Relaxed surfaces of Sc3SeAs (P4/nmm)

Miller indices refer to the conventional cell with roughly a = 3.9 Å, c = 12.9 Å. A slab's termination, or an adsorbate's site, needn't be the most stable one. Unless it was free, the lattice is the bulk crystal's, which may come from another functional.

A (001) slab (2 As, 6 Sc and 2 Se atoms, net moment 0.7 μB), relaxed in r2SCAN:
10
Lattice="3.9223 0 0 0 3.9223 0 0 0 25.5162" pbc="T T F"
Se 1.961 0 7.363
Sc 0 1.961 7.935
Sc 1.961 0 10.081
As 0 1.961 10.654
Sc 0 0 12.758
Sc 1.961 1.961 12.758
As 1.961 0 14.862
Sc 0 1.961 15.435
Sc 1.961 0 17.581
Se 0 1.961 18.153

A (111) slab (8 As, 24 Sc and 8 Se atoms, net moment 4.8 μB), relaxed in r2SCAN:
40
Lattice="5.547 0 0 2.7735 13.3441 0 0 0 24.8702" pbc="T T F"
As 4.16 1.929 7.466
Sc 1.387 2.369 7.767
Se 1.387 4.97 8.043
Sc 2.759 12.825 8.134
Sc 5.561 12.825 8.134
Sc 4.16 4.544 8.352
Se 4.16 7.341 8.542
Sc 6.934 7.588 8.981
As 6.934 10.41 9.177
Sc 4.16 9.888 9.267
As 1.387 1.159 10.141
Sc 4.16 1.723 10.248
Sc 1.387 3.934 10.711
Se 4.16 4.317 10.943
Sc 2.769 12.185 11.012
Sc 5.552 12.185 11.012
Se 6.934 6.71 11.432
Sc 4.16 7.146 11.377
Sc 6.934 9.349 11.903
As 4.16 9.875 12.031
As 4.16 0.587 12.84
Sc 1.387 1.113 12.967
Se 1.387 3.752 13.438
Sc 4.16 3.316 13.494
Se 4.16 6.145 13.927
Sc 2.778 11.621 13.858
Sc 5.542 11.621 13.858
Sc 1.387 6.528 14.159
Sc 4.16 8.739 14.623
As 6.934 9.303 14.729
Sc 4.16 0.574 15.604
As 1.387 0.052 15.693
Sc 1.387 2.874 15.89
Se 4.16 3.12 16.328
Sc 4.16 5.918 16.519
Sc 2.788 10.981 16.736
Sc 5.533 10.981 16.736
Se 1.387 5.492 16.827
Sc 6.934 8.093 17.103
As 4.16 8.533 17.404

A (110) slab (8 As, 24 Sc and 8 Se atoms, net moment 4.8 μB), relaxed in r2SCAN with the first 18 atoms held:
40
Lattice="5.547 0 0 0 13.0527 0 0 0 25.9941" pbc="T T F"
As 1.387 2.121 11.61
Sc 4.16 2.652 11.61
Sc 1.387 4.915 11.61
Se 4.16 5.308 11.61
Se 1.387 7.745 11.61
Sc 4.16 8.138 11.61
Sc 1.387 10.401 11.61
As 4.16 10.932 11.61
Sc 0 0 12.997
Sc 2.774 0 12.997
As 4.16 2.121 14.384
Sc 1.387 2.652 14.384
Sc 4.16 4.915 14.384
Se 1.387 5.308 14.384
Se 4.16 7.745 14.384
Sc 1.387 8.138 14.384
Sc 4.16 10.401 14.384
As 1.387 10.932 14.384
Sc 0 0 7.57
Se 1.398 5.304 8.716
Se 4.149 7.749 8.716
As 4.198 2.235 8.777
As 1.349 10.817 8.777
Sc 1.398 2.687 8.968
Sc 4.149 10.365 8.968
Sc 4.182 4.998 9.054
Sc 1.365 8.055 9.054
Sc 2.774 0 9.749
Sc 0 0 10.27
Sc 2.774 0 15.724
Sc 0 0 16.245
Sc 1.409 4.998 16.94
Sc 4.138 8.055 16.94
Sc 4.172 2.687 17.026
Sc 1.376 10.365 17.026
As 1.424 2.235 17.217
As 4.123 10.817 17.217
Se 4.171 5.304 17.278
Se 1.376 7.749 17.278
Sc 2.774 0 18.424

A (211) slab (12 As, 36 Sc and 12 Se atoms, net moment 10.7 μB), relaxed in r2SCAN:
60
Lattice="8.7706 0 0 -3.5082 13.17 0 0 0 25.6353" pbc="T T F"
As -2.624 11.027 7.475
Sc 3.892 12.589 7.513
Se 6.273 5.708 8.135
Sc 6.396 8.43 8.26
Sc 1.32 0.42 8.516
Sc -0.18 10.827 8.645
Sc 6.335 3.134 8.686
Se 0.181 8.218 8.683
As 2.469 11.33 9.312
Sc -0.037 5.576 9.404
Sc 4.332 0.543 9.531
As 0.089 2.809 9.484
Se 2.66 5.901 9.865
Sc 2.511 8.663 9.93
Sc 5.257 11.103 10.123
Sc 7.109 0.623 10.329
Sc 2.617 3.315 10.385
Se 5.19 8.483 10.571
Sc 5.317 5.653 10.77
As -0.916 11.83 10.982
As 5.264 2.843 11.147
Sc -0.883 8.999 11.283
Sc 0.907 0.843 11.457
Se -0.886 6.196 11.775
Sc 1.684 11.395 11.93
Sc -0.877 3.525 12.017
Sc 3.496 0.948 12.44
Se 1.71 8.766 12.382
Sc 1.769 5.916 12.548
As 4.369 12.03 12.621
As 1.77 3.126 13.015
Sc 4.37 9.24 13.087
Sc 6.151 1.038 13.196
Se 4.43 6.39 13.253
Sc -1.754 11.631 13.618
Sc 4.455 3.761 13.705
Se -1.745 8.96 13.86
Sc -0.03 1.143 14.178
Sc 7.023 6.157 14.352
As 0.875 12.312 14.488
As 7.055 3.326 14.653
Sc 0.823 9.502 14.866
Se 0.95 6.673 15.064
Sc 2.538 1.363 15.307
Sc 3.522 11.841 15.25
Sc 0.883 4.053 15.512
Sc 3.628 6.493 15.705
Se 3.479 9.255 15.77
Sc 5.316 1.443 16.104
Sc 6.177 9.58 16.231
As -2.72 12.347 16.151
As 3.67 3.825 16.324
Sc -0.195 12.022 16.949
Sc 6.319 4.329 16.991
Se 5.959 6.938 16.953
Sc 8.328 1.566 17.119
Sc -0.256 6.726 17.375
Se -0.134 9.448 17.5
Sc 2.248 2.567 18.123
As -0.007 4.129 18.161

A (100) slab (6 As, 18 Sc and 6 Se atoms, net moment 3.8 μB), relaxed in r2SCAN:
30
Lattice="3.9223 0 0 0 13.0527 0 0 0 24.7059" pbc="T T F"
Sc 0 12.731 6.979
Se 1.961 5.296 7.42
Sc 1.961 2.61 7.487
As 1.961 10.736 7.46
Sc 1.961 7.98 7.894
Sc 1.961 13 9.204
As 0 2.115 9.329
Sc 0 4.991 9.338
Sc 0 10.416 9.385
Se 0 7.761 9.595
Sc 1.961 2.596 11.291
Se 1.961 5.254 11.322
Sc 0 13.035 11.329
Sc 1.961 8.089 11.446
As 1.961 10.949 11.406
As 0 2.104 13.299
Sc 0 4.964 13.26
Sc 1.961 0.017 13.377
Se 0 7.799 13.383
Sc 0 10.457 13.415
Se 1.961 5.292 15.111
Sc 1.961 2.637 15.32
Sc 1.961 8.062 15.368
As 1.961 10.938 15.377
Sc 0 0.052 15.502
Sc 0 5.072 16.812
As 0 2.316 17.246
Sc 0 10.443 17.219
Se 0 7.757 17.286
Sc 1.961 0.322 17.727

A (110) slab (8 As, 24 Sc and 8 Se atoms, net moment 8.9 μB), relaxed in r2SCAN with the first 20 atoms held:
40
Lattice="5.547 0 0 0 13.0527 0 0 0 24.6073" pbc="T T F"
Sc 0 0 10.224
Sc 2.774 0 10.224
As 1.387 2.121 11.61
Sc 4.16 2.652 11.61
Sc 1.387 4.915 11.61
Se 4.16 5.308 11.61
Se 1.387 7.745 11.61
Sc 4.16 8.138 11.61
Sc 1.387 10.401 11.61
As 4.16 10.932 11.61
Sc 0 0 12.997
Sc 2.774 0 12.997
As 4.16 2.121 14.384
Sc 1.387 2.652 14.384
Sc 4.16 4.915 14.384
Se 1.387 5.308 14.384
Se 4.16 7.745 14.384
Sc 1.387 8.138 14.384
Sc 4.16 10.401 14.384
As 1.387 10.932 14.384
Sc 0 0 7.355
Sc 2.774 0 7.355
As 4.16 2.154 8.736
Se 1.387 5.286 8.726
Se 4.16 7.767 8.726
As 1.387 10.898 8.736
Sc 1.387 2.648 8.94
Sc 4.16 10.405 8.94
Sc 4.16 4.984 9.051
Sc 1.387 8.068 9.051
Sc 0 0 16.029
Sc 2.774 0 16.029
Sc 1.387 4.97 16.941
Sc 4.16 8.083 16.941
Sc 4.16 2.746 16.971
Sc 1.387 10.306 16.971
As 1.387 2.235 17.16
As 4.16 10.818 17.16
Se 4.16 5.326 17.275
Se 1.387 7.727 17.275
